Relaxed crystal structures

Mg2Nb3N5 (C2/m), relaxed in r2SCAN:
{"group": "I2/m", "cell": {"a": 6.849, "b": 4.327, "c": 6.964, "beta": 90.46}, "sites": [["Nb", "2a", 0, 0, 0], ["Nb", "4i", 0.3954, 0, 0.1972], ["Mg", "4i", 0.8009, 0, 0.3933], ["N", "2b", 0, 0.5, 0], ["N", "4i", 0.4017, 0.5, 0.1908], ["N", "4i", 0.7967, 0.5, 0.4014]]}

Li2Mg3Mo5N10 (R3m), relaxed in r2SCAN:
{"group": "R3m", "cell": {"a": 2.909, "c": 78.79}, "sites": [["Li", "3a", 0, 0, 0.6667], ["Li", "3a", 0, 0, 0.4678], ["Mg", "3a", 0, 0, 0.4014], ["Mg", "3a", 0, 0, 0.5339], ["Mg", "3a", 0, 0, 0.6012], ["Mo", "3a", 0, 0, 0.7012], ["Mo", "3a", 0, 0, 0.1018], ["Mo", "3a", 0, 0, 0.8339], ["Mo", "3a", 0, 0, 0.2343], ["Mo", "3a", 0, 0, 0.9679], ["N", "3a", 0, 0, 0.0195], ["N", "3a", 0, 0, 0.051], ["N", "3a", 0, 0, 0.7519], ["N", "3a", 0, 0, 0.7834], ["N", "3a", 0, 0, 0.1523], ["N", "3a", 0, 0, 0.1839], ["N", "3a", 0, 0, 0.8847], ["N", "3a", 0, 0, 0.9172], ["N", "3a", 0, 0, 0.2846], ["N", "3a", 0, 0, 0.3163]]}

Li2Mg3W5N10 (R3m), relaxed in r2SCAN:
{"group": "R3m", "cell": {"a": 2.912, "c": 79.147}, "sites": [["Li", "3a", 0, 0, 0.6667], ["Li", "3a", 0, 0, 0.4677], ["Mg", "3a", 0, 0, 0.4013], ["Mg", "3a", 0, 0, 0.5338], ["Mg", "3a", 0, 0, 0.6011], ["W", "3a", 0, 0, 0.7011], ["W", "3a", 0, 0, 0.1016], ["W", "3a", 0, 0, 0.8339], ["W", "3a", 0, 0, 0.2341], ["W", "3a", 0, 0, 0.9677], ["N", "3a", 0, 0, 0.0194], ["N", "3a", 0, 0, 0.051], ["N", "3a", 0, 0, 0.7517], ["N", "3a", 0, 0, 0.7833], ["N", "3a", 0, 0, 0.1523], ["N", "3a", 0, 0, 0.1839], ["N", "3a", 0, 0, 0.8846], ["N", "3a", 0, 0, 0.9171], ["N", "3a", 0, 0, 0.2844], ["N", "3a", 0, 0, 0.3161]]}

NaNb4C2N3 (R-3m), relaxed in r2SCAN:
{"group": "R-3m", "cell": {"a": 3.144, "c": 40.085}, "sites": [["Na", "3a", 0, 0, 0], ["Nb", "6c", 0, 0, 0.2], ["Nb", "6c", 0, 0, 0.403], ["N", "3b", 0, 0, 0.5], ["C", "6c", 0, 0, 0.1025], ["N", "6c", 0, 0, 0.2906]]}

Na2Mg3W5N10 (R3m), relaxed in r2SCAN:
{"group": "R3m", "cell": {"a": 2.928, "c": 82.593}, "sites": [["Na", "3a", 0, 0, 0.6667], ["Na", "3a", 0, 0, 0.4689], ["Mg", "3a", 0, 0, 0.4018], ["Mg", "3a", 0, 0, 0.5357], ["Mg", "3a", 0, 0, 0.6001], ["W", "3a", 0, 0, 0.703], ["W", "3a", 0, 0, 0.1006], ["W", "3a", 0, 0, 0.8373], ["W", "3a", 0, 0, 0.2346], ["W", "3a", 0, 0, 0.9652], ["N", "3a", 0, 0, 0.022], ["N", "3a", 0, 0, 0.0522], ["N", "3a", 0, 0, 0.7514], ["N", "3a", 0, 0, 0.7815], ["N", "3a", 0, 0, 0.1564], ["N", "3a", 0, 0, 0.1865], ["N", "3a", 0, 0, 0.8858], ["N", "3a", 0, 0, 0.9168], ["N", "3a", 0, 0, 0.2827], ["N", "3a", 0, 0, 0.3129]]}

NaLiMg3W5N10 (Pm), relaxed in r2SCAN:
{"group": "Pm", "cell": {"a": 5.061, "b": 2.921, "c": 27.09, "beta": 93.55}, "sites": [["Li", "1a", 0.666, 0, -0.0025], ["Na", "1b", 0.1672, 0.5, 0.0002], ["Li", "1a", 0.4696, 0, 0.4051], ["Na", "1b", 0.9694, 0.5, 0.4051], ["Mg", "1a", 0.4042, 0, 0.2046], ["Mg", "1b", 0.9038, 0.5, 0.2046], ["Mg", "1a", 0.5347, 0, 0.6046], ["Mg", "1b", 0.0346, 0.5, 0.6046], ["Mg", "1a", 0.6, 0, 0.8013], ["Mg", "1b", 0.0999, 0.5, 0.8013], ["W", "1a", 0.7042, 0, 0.1059], ["W", "1b", 0.2052, 0.5, 0.1069], ["W", "1a", 0.1032, 0, 0.303], ["W", "1b", 0.6033, 0.5, 0.3027], ["W", "1a", 0.8359, 0, 0.5072], ["W", "1b", 0.336, 0.5, 0.5075], ["W", "1a", 0.2339, 0, 0.703], ["W", "1b", 0.7338, 0.5, 0.703], ["W", "1a", 0.9658, 0, 0.8987], ["W", "1b", 0.4656, 0.5, 0.8982], ["N", "1a", 0.0219, 0, 0.0632], ["N", "1b", 0.526, 0.5, 0.0623], ["N", "1a", 0.0538, 0, 0.155], ["N", "1b", 0.5546, 0.5, 0.1546], ["N", "1a", 0.754, 0, 0.2543], ["N", "1b", 0.2538, 0.5, 0.2547], ["N", "1a", 0.7798, 0, 0.3459], ["N", "1b", 0.2893, 0.5, 0.347], ["N", "1a", 0.1589, 0, 0.4643], ["N", "1b", 0.6495, 0.5, 0.4632], ["N", "1a", 0.185, 0, 0.5562], ["N", "1b", 0.6854, 0.5, 0.5558], ["N", "1a", 0.8848, 0, 0.6555], ["N", "1b", 0.385, 0.5, 0.6555], ["N", "1a", 0.9162, 0, 0.7504], ["N", "1b", 0.4165, 0.5, 0.7504], ["N", "1a", 0.2823, 0, 0.8496], ["N", "1b", 0.7832, 0.5, 0.8501], ["N", "1a", 0.3181, 0, 0.9418], ["N", "1b", 0.8086, 0.5, 0.943]]}

LiTi2Ta2N5 (R-3m), relaxed in r2SCAN:
{"group": "R-3m", "cell": {"a": 3.014, "c": 38.193}, "sites": [["Li", "3a", 0, 0, 0], ["Ta", "6c", 0, 0, 0.4007], ["Ti", "6c", 0, 0, 0.1338], ["N", "3b", 0, 0, 0.5], ["N", "6c", 0, 0, 0.2962], ["N", "6c", 0, 0, 0.2291]]}

Li2Mg3W5N10 (Cmcm), relaxed in r2SCAN:
{"group": "Cmcm", "cell": {"a": 14.545, "b": 5.034, "c": 10.526}, "sites": [["Mg", "4a", 0, 0, 0], ["Mg", "8e", 0.2, 0, 0], ["Li", "8e", 0.4043, 0, 0], ["W", "4c", 0, 0.338, 0.25], ["W", "8g", 0.1983, 0.3357, 0.25], ["W", "8g", 0.3993, 0.3294, 0.25], ["N", "8f", 0, 0.6698, 0.1318], ["N", "16h", 0.2014, 0.6685, 0.1305], ["N", "16h", 0.4003, 0.6638, 0.1307]]}

NaLi3Mg6W10N20 (Pmm2), relaxed in r2SCAN:
{"group": "Pmm2", "cell": {"a": 2.915, "b": 26.695, "c": 5.043}, "sites": [["Na", "1a", 0, 0, 0.0012], ["Li", "1c", 0.5, 0, 0.5039], ["Li", "2g", 0, 0.2027, -0.0016], ["Mg", "2h", 0.5, 0.2033, 0.4992], ["Mg", "2g", 0, 0.4005, -0.0003], ["Mg", "2h", 0.5, 0.4003, 0.5006], ["W", "2g", 0, 0.1042, 0.6672], ["W", "2h", 0.5, 0.1052, 0.1617], ["W", "2g", 0, 0.3027, 0.3324], ["W", "2h", 0.5, 0.3018, 0.8351], ["W", "1b", 0, 0.5, 0.6667], ["W", "1d", 0.5, 0.5, 0.1669], ["N", "2g", 0, 0.0604, 0.3355], ["N", "2h", 0.5, 0.0601, 0.828], ["N", "2g", 0, 0.1528, 0.3344], ["N", "2h", 0.5, 0.1522, 0.8282], ["N", "2g", 0, 0.2555, 0.6638], ["N", "2h", 0.5, 0.2567, 0.1697], ["N", "2g", 0, 0.3508, 0.6678], ["N", "2h", 0.5, 0.3514, 0.1658], ["N", "2g", 0, 0.4518, 0.3336], ["N", "2h", 0.5, 0.4518, 0.8333]]}
